Relaxed structures: C2221 Y3TaO7(100) on Pm-3m CsBr(110)

1 cell of Y3TaO7(100) on 3 of CsBr(110), with [001] along [1-11]; the film is strained by −0.1% and −0.4% in the plane and +0.2% along its normal. The learned potential PET-MAD placed the film on the substrate, for up to three pairs of terminations. DFT then relaxed up to 6 Å on each side of the interface, with the rest of the substrate held and the rest of the film rigid, and the same atoms of each slab alone.

The interface (18 Br, 18 Cs, 70 O, 10 Ta and 30 Y atoms), relaxed in r2SCAN+rVV10:
146
Lattice="4.2709 6.04 0 -8.5418 6.04 0 0 0 50.4" pbc="T T F"
Cs -4.271 3.019 6.897
Cs 0 3.019 6.897
Br -6.407 6.035 6.884
Br -2.136 6.035 6.884
Br 2.135 6.035 6.884
Cs -4.271 9.059 6.897
Br -2.144 3.018 9.901
Br 2.127 3.018 9.901
Cs -8.531 6.049 9.908
Cs -4.26 6.049 9.908
Cs 0.011 6.049 9.908
Br -2.144 9.058 9.901
Cs -4.271 3.02 12.937
Cs 0 3.02 12.937
Br -6.406 6.04 12.937
Br -2.135 6.04 12.937
Br 2.135 6.04 12.937
Cs -4.271 9.06 12.937
Cs 0 0 15.957
Br -2.135 3.02 15.957
Br 2.135 3.02 15.957
Cs -4.271 6.04 15.957
Cs 0 6.04 15.957
Br -2.135 9.06 15.957
Cs 0.069 3.027 18.939
Br -2.136 5.976 18.885
Cs -4.326 3.146 18.953
Br -6.452 6.05 18.969
Br 2.229 6.132 19.091
Cs -4.257 8.939 19.116
Cs -0.129 6.204 21.711
Br -1.96 9.026 21.981
Br 1.975 3.15 22.084
Cs -8.095 5.762 22.172
Br -1.817 3.189 23.09
Cs -3.932 6.264 23.837
O 0.472 6.08 24.557
Y 0.833 3.832 24.782
Y 2.478 6.885 24.791
O 0.459 1.349 24.992
O 2.859 4.803 25.051
O -4.106 8.479 25.389
O -0.451 4.192 26.407
Ta -4.756 9.757 26.437
Y -0.477 6.809 26.51
O -0.467 9.045 26.489
O -3.293 11.088 26.467
O 1.968 2.798 26.554
Ta -7.142 6.932 26.637
O 1.849 7.568 26.632
O -2.498 6.029 26.675
Y -2.672 3.838 26.926
O -5.49 6.324 27.294
Y -1.721 10.024 27.998
O 2.731 4.741 28.096
O -3.856 9.054 28.074
O 0.456 1.315 28.178
Y 0.658 3.764 28.298
Y -3.579 6.848 28.404
Y 2.453 6.876 28.631
O 0.261 5.95 28.746
O -1.519 3.277 28.823
O -3.916 4.461 28.765
O -1.512 7.967 28.93
Y -4.806 9.9 30.01
O -4.785 7.48 30.172
O -2.622 10.67 30.171
O 1.515 3.169 30.294
Ta -2.756 3.875 30.293
O -2.227 5.781 30.252
O 3.567 6.174 30.329
Ta -0.635 6.924 30.262
O 1.055 7.97 30.27
Y -7.028 6.9 30.459
O -1.503 3.364 31.655
O -4.005 4.399 31.652
O 0.316 6.001 31.798
O -1.554 7.801 31.794
Y -3.709 6.753 32.006
Y 2.473 7.048 32.008
Y 0.619 3.818 32.266
Y -1.854 9.982 32.262
O 0.361 1.45 32.478
O -5.869 6.31 32.475
O 2.754 4.905 32.625
O -3.986 8.897 32.626
Y -0.619 6.899 33.808
O -0.517 4.552 34.002
O -2.791 6.177 34.003
Ta -7.022 6.9 34.007
O 1.553 7.624 34.001
O -6.543 8.826 33.999
O -0.721 9.251 34.001
Ta -4.887 9.919 33.994
O -3.232 11.014 34.003
Y -2.757 3.88 34.191
O 0.266 1.379 35.383
O -5.774 6.384 35.387
O 2.717 4.781 35.525
O -3.955 9.021 35.53
Y 0.562 3.733 35.738
Y -1.797 10.068 35.739
Y -3.652 6.838 35.997
Y 2.417 6.962 35.993
O -1.598 3.29 36.207
O -3.909 4.47 36.209
O 0.285 5.877 36.358
O -1.517 7.925 36.357
Y -4.89 9.919 37.539
O 1.48 3.157 37.735
Ta -2.752 3.88 37.739
O -2.273 5.806 37.731
O 3.55 6.231 37.733
Ta -0.616 6.899 37.725
O -4.788 7.572 37.734
O 1.039 7.994 37.735
O -2.718 10.644 37.733
Y -7.011 6.851 37.96
O -4.088 4.368 39.006
O 0.347 5.966 39.213
O -1.572 7.824 39.222
O -1.583 3.385 39.283
Y 2.549 7.066 39.429
Y -3.725 6.696 39.556
Y 0.62 3.739 39.706
O 0.383 1.479 39.922
O 2.834 4.803 39.92
O -5.899 6.199 39.894
Y -1.797 9.934 39.963
O -3.906 8.775 40.499
Y -0.593 6.877 41.069
O -2.551 5.92 41.194
O 1.975 2.824 41.436
Ta -4.954 10.054 41.398
O 1.715 7.37 41.476
O -0.46 9.101 41.481
Y -2.638 3.81 41.578
O -0.173 4.656 41.623
Ta -6.749 6.836 41.559
O -3.332 11.07 41.615
O -5.279 6.701 42.502
O 0.501 1.335 43.005
Y 0.632 3.536 43.144
O 2.693 4.725 43.071
Y 2.731 7.01 43.256
O -1.547 3.109 43.505

The strained slab of C2221 Y3TaO7(100) alone (70 O, 10 Ta and 30 Y atoms), relaxed in r2SCAN+rVV10:
110
Lattice="4.2709 6.04 0 -8.5418 6.04 0 0 0 33.6" pbc="T T F"
O 0.533 6.02 7.3
Y 2.545 6.73 7.542
O 0.419 1.49 7.731
Y 0.859 3.82 7.659
O 2.878 4.689 7.786
O -4.093 8.361 8.275
O -0.463 4.192 9.178
Y -0.482 6.799 9.231
Ta -4.721 9.687 9.24
O -3.32 11.102 9.189
O 1.885 7.542 9.335
O -0.47 9.019 9.32
O 1.972 2.8 9.37
Ta -7.144 6.926 9.395
O -2.441 6.005 9.598
Y -2.7 3.847 9.741
O -5.568 6.337 10.217
Y -1.724 10.04 10.82
O 0.416 1.314 10.896
O 2.717 4.742 10.886
O -3.844 9.083 10.901
Y 0.648 3.773 11.105
Y -3.581 6.861 11.215
Y 2.436 6.878 11.391
O 0.248 5.972 11.508
O -1.53 3.273 11.604
O -3.929 4.46 11.578
O -1.532 8.014 11.792
Y -4.818 9.922 12.819
O -2.221 5.776 13.044
O -4.788 7.503 12.987
O -2.634 10.685 12.981
O 1.498 3.171 13.078
Ta -2.757 3.872 13.094
O 3.561 6.199 13.1
Ta -0.636 6.929 13.054
O 1.061 7.966 13.063
Y -7.024 6.9 13.255
O -4.001 4.399 14.447
O -1.5 3.364 14.451
O 0.319 6.002 14.594
O -1.551 7.802 14.589
Y -3.705 6.753 14.802
Y 2.477 7.049 14.803
Y 0.622 3.819 15.061
Y -1.851 9.982 15.057
O 0.365 1.451 15.273
O -5.866 6.311 15.271
O 2.757 4.906 15.421
O -3.982 8.898 15.422
Y -0.616 6.9 16.603
O -0.514 4.553 16.798
O -2.788 6.178 16.799
Ta -7.019 6.901 16.803
O 1.556 7.625 16.797
O -6.54 8.827 16.795
O -0.718 9.251 16.797
Ta -4.884 9.92 16.789
O -3.228 11.015 16.799
Y -2.753 3.88 16.987
O 0.27 1.379 18.179
O -5.771 6.384 18.183
O 2.72 4.782 18.321
O -3.952 9.021 18.326
Y 0.565 3.733 18.534
Y -1.794 10.069 18.535
Y -3.649 6.839 18.793
Y 2.42 6.963 18.789
O -1.595 3.291 19.003
O -3.906 4.471 19.005
O 0.289 5.877 19.154
O -1.514 7.926 19.153
Y -4.887 9.92 20.335
O 1.483 3.158 20.531
Ta -2.748 3.881 20.535
O -2.269 5.807 20.527
O 3.553 6.231 20.529
Ta -0.613 6.9 20.521
O -4.784 7.573 20.53
O 1.043 7.995 20.53
O -2.715 10.645 20.529
Y -7.008 6.851 20.756
O -4.084 4.368 21.802
O 0.35 5.966 22.008
O -1.568 7.824 22.018
O -1.58 3.386 22.079
Y 2.552 7.066 22.225
Y -3.722 6.696 22.351
Y 0.623 3.74 22.502
O 0.387 1.48 22.718
O 2.837 4.803 22.716
O -5.895 6.2 22.69
Y -1.793 9.935 22.759
O -3.903 8.776 23.295
Y -0.59 6.878 23.865
O -2.548 5.92 23.99
O 1.979 2.825 24.232
Ta -4.95 10.055 24.194
O 1.718 7.37 24.272
O -0.456 9.102 24.277
Y -2.635 3.81 24.374
O -0.17 4.657 24.419
Ta -6.746 6.837 24.355
O -3.329 11.071 24.411
O -5.276 6.701 25.298
O 0.504 1.335 25.801
Y 0.635 3.537 25.94
O 2.697 4.726 25.867
Y 2.735 7.01 26.052
O -1.544 3.11 26.3

The interface (18 Br, 18 Cs, 70 O, 10 Ta and 30 Y atoms), relaxed in r2SCAN+rVV10:
146
Lattice="4.2709 6.04 0 -8.5418 6.04 0 0 0 50.4" pbc="T T F"
Cs -4.271 3.019 7.001
Cs 0 3.019 7.001
Br -6.407 6.035 6.988
Br -2.136 6.035 6.988
Br 2.135 6.035 6.988
Cs -4.271 9.059 7.001
Br -2.144 3.018 10.005
Br 2.127 3.018 10.005
Cs -8.531 6.049 10.012
Cs -4.26 6.049 10.012
Cs 0.011 6.049 10.012
Br -2.144 9.058 10.005
Cs -4.271 3.02 13.041
Cs 0 3.02 13.041
Br -6.406 6.04 13.041
Br -2.135 6.04 13.041
Br 2.135 6.04 13.041
Cs -4.271 9.06 13.041
Cs 0 0 16.061
Br -2.135 3.02 16.061
Br 2.135 3.02 16.061
Cs -4.271 6.04 16.061
Cs 0 6.04 16.061
Br -2.135 9.06 16.061
Cs -0.044 8.915 18.945
Br -2.123 5.889 19.022
Cs -4.281 9.18 19.013
Br -6.339 6.099 19.052
Cs 0.096 3.04 19.247
Br 2.199 6.117 19.349
Br -2.162 9.111 21.773
Cs -4.108 5.945 21.885
Br -6.266 8.704 22.307
Cs -4.125 11.576 23.225
Br -1.043 3.358 23.701
Cs 0.059 7.861 23.919
O -4.446 5.143 24.856
Y -5.916 8.329 25.085
O -4.014 9.379 25.328
Y -2.421 5.036 25.524
O -6.785 6.348 25.539
O -2.213 7.126 25.512
Ta -5.42 5.461 26.484
O 1.489 3.179 26.584
O 1.247 7.766 26.598
Ta -3.047 8.421 26.636
O -1.53 9.622 26.737
O -4.729 7.333 26.754
O -0.787 4.64 26.904
O 3.374 6.137 27.002
Y -0.855 2.279 27.072
Y 1.333 5.467 27.163
O -3.593 4.869 27.425
Y 0.043 8.636 28.224
O -2.04 7.554 28.269
O -3.958 9.29 28.274
O -6.151 5.875 28.366
Y -6.023 8.256 28.496
Y -1.805 5.386 28.745
Y -4.077 11.482 28.721
O 0.34 1.852 28.979
O -2.085 2.954 28.958
O 0.393 6.449 29.035
O 2.107 4.393 29.097
Y -2.979 8.442 30.224
O -2.983 6.038 30.432
O -0.781 9.194 30.384
Ta -0.921 2.415 30.482
O -0.421 4.346 30.465
Ta 1.243 5.438 30.498
O 2.895 6.522 30.459
O -5.187 7.763 30.504
O -3.152 10.726 30.543
Y -5.196 5.435 30.663
O 0.329 1.899 31.859
O -2.173 2.934 31.855
O 2.147 4.537 32.002
O 0.278 6.337 31.997
Y -1.877 5.288 32.209
Y -4.237 11.624 32.211
Y -6.091 8.394 32.469
Y -0.022 8.518 32.465
O -4.037 4.846 32.678
O -6.348 6.026 32.681
O -2.154 7.433 32.829
O -3.956 9.481 32.829
Y 1.212 5.435 34.011
O 1.315 3.088 34.205
O -0.959 4.713 34.207
Ta -5.191 5.436 34.211
O 3.385 6.16 34.205
O -4.712 7.362 34.202
O 1.111 7.786 34.204
Ta -3.055 8.455 34.197
O -1.4 9.55 34.206
Y -0.925 2.416 34.394
O -3.942 4.919 35.59
O -6.444 5.954 35.587
O -2.124 7.557 35.734
O -3.993 9.357 35.729
Y -6.148 8.308 35.941
Y 0.034 8.604 35.943
Y -1.821 5.374 36.201
Y -4.293 11.538 36.197
O 0.234 1.826 36.41
O -2.078 3.006 36.413
O 2.117 4.413 36.561
O 0.315 6.461 36.56
Y -3.058 8.455 37.743
Ta -0.92 2.416 37.943
O -0.441 4.342 37.934
Ta 1.216 5.435 37.929
O -2.956 6.108 37.937
O 2.871 6.53 37.938
O -5.23 7.733 37.938
O -0.886 9.18 37.936
O -3.16 10.806 37.936
Y -5.169 5.496 38.168
O -2.228 2.833 39.33
O 2.094 4.485 39.432
O 0.263 6.425 39.436
O 0.268 1.97 39.478
Y -4.143 11.62 39.694
Y -1.965 5.428 39.756
O -2.362 7.703 39.839
Y -0.148 8.597 39.864
O -6.314 6.131 40.051
O -4.055 4.856 40.177
Y -6.059 8.432 40.197
O -4.07 9.626 40.8
Y -1.181 2.367 41.318
O -0.801 4.414 41.335
Y 1.071 5.48 41.346
O -1.419 9.455 41.48
O 3.263 6.188 41.592
O -4.674 7.234 41.728
Ta -2.953 8.066 41.682
Ta -5.342 5.388 41.792
O 1.061 7.89 42.029
O 1.962 3.618 42.108
O -1.594 6.936 42.3
O -6.975 5.633 42.615
Y -4.582 10.472 42.771
O -4.302 4.723 43.225
Y -0.492 8.679 43.272
O -3.064 8.953 43.389

The strained slab of C2221 Y3TaO7(100) alone (70 O, 10 Ta and 30 Y atoms), relaxed in r2SCAN+rVV10:
110
Lattice="4.2709 6.04 0 -8.5418 6.04 0 0 0 32" pbc="T T F"
O -4.701 5.583 6.831
Y -5.779 7.87 6.947
O -3.978 8.981 6.982
Y -2.754 4.632 7.42
O -2.225 6.789 7.603
O -7.082 6.279 7.929
O -2.824 2.522 8.048
O 1.529 3.034 8.248
Ta -3.008 8.235 8.437
Ta -5.564 5.37 8.548
O -1.512 9.512 8.465
O -0.846 4.543 8.598
O -4.751 7.269 8.767
Y -0.785 2.253 8.851
Y 1.293 5.129 8.927
O 3.086 6.179 8.903
O -3.718 4.823 9.385
Y 0.096 8.609 9.996
O -3.935 9.306 10.03
O -1.993 7.576 10.158
O -6.123 5.819 10.393
Y -5.992 8.215 10.362
Y -1.8 5.408 10.491
Y -4.119 11.466 10.478
O -2.069 2.891 10.74
O 0.437 6.381 10.711
O 0.37 1.825 10.784
O 2.079 4.309 10.899
Y -2.956 8.457 12.024
O -0.425 4.346 12.227
O -2.957 6.001 12.208
O 2.887 6.507 12.23
O -0.742 9.185 12.158
Ta -0.909 2.406 12.265
Ta 1.247 5.434 12.281
O -5.139 7.756 12.324
O -3.206 10.704 12.321
Y -5.184 5.419 12.447
O 0.341 1.883 13.643
O -2.161 2.918 13.639
O 2.16 4.521 13.786
O 0.29 6.321 13.781
Y -1.865 5.272 13.994
Y -4.224 11.608 13.995
Y -0.01 8.502 14.249
Y -6.079 8.378 14.253
O -4.025 4.83 14.462
O -6.336 6.01 14.465
O -2.142 7.417 14.614
O -3.944 9.465 14.613
Y 1.225 5.419 15.795
O 1.327 3.072 15.99
O -0.947 4.697 15.991
Ta -5.178 5.42 15.995
O 3.397 6.144 15.989
O -4.699 7.346 15.987
O 1.123 7.77 15.989
Ta -3.043 8.439 15.981
O -1.387 9.534 15.99
Y -0.913 2.4 16.179
O -3.93 4.903 17.375
O -6.431 5.938 17.371
O -2.111 7.541 17.518
O -3.981 9.341 17.513
Y -6.136 8.292 17.726
Y 0.047 8.588 17.727
Y -1.808 5.358 17.985
Y -4.281 11.522 17.981
O 0.246 1.81 18.194
O -2.065 2.99 18.197
O 2.129 4.397 18.345
O 0.327 6.445 18.345
Y -3.046 8.439 19.527
Ta -0.907 2.4 19.727
O -0.429 4.326 19.718
Ta 1.228 5.419 19.713
O -2.944 6.092 19.721
O 2.883 6.514 19.722
O -5.218 7.717 19.723
O -0.874 9.164 19.721
O -3.148 10.79 19.72
Y -5.157 5.48 19.952
O -2.215 2.817 21.114
O 2.106 4.469 21.216
O 0.276 6.409 21.221
O 0.28 1.954 21.262
Y -1.953 5.412 21.541
Y -4.131 11.604 21.479
O -2.35 7.687 21.623
Y -0.136 8.581 21.648
O -6.302 6.115 21.835
O -4.043 4.84 21.962
Y -6.047 8.416 21.981
O -4.058 9.61 22.584
Y -1.169 2.351 23.103
O -0.789 4.398 23.12
Y 1.083 5.464 23.13
O -1.407 9.439 23.264
O 3.275 6.172 23.376
O -4.662 7.218 23.512
Ta -2.941 8.05 23.466
Ta -5.33 5.372 23.576
O 1.073 7.875 23.813
O 1.974 3.602 23.892
O -1.582 6.92 24.084
O -6.963 5.617 24.399
Y -4.57 10.456 24.555
O -4.29 4.707 25.009
Y -0.48 8.663 25.056
O -3.052 8.937 25.174
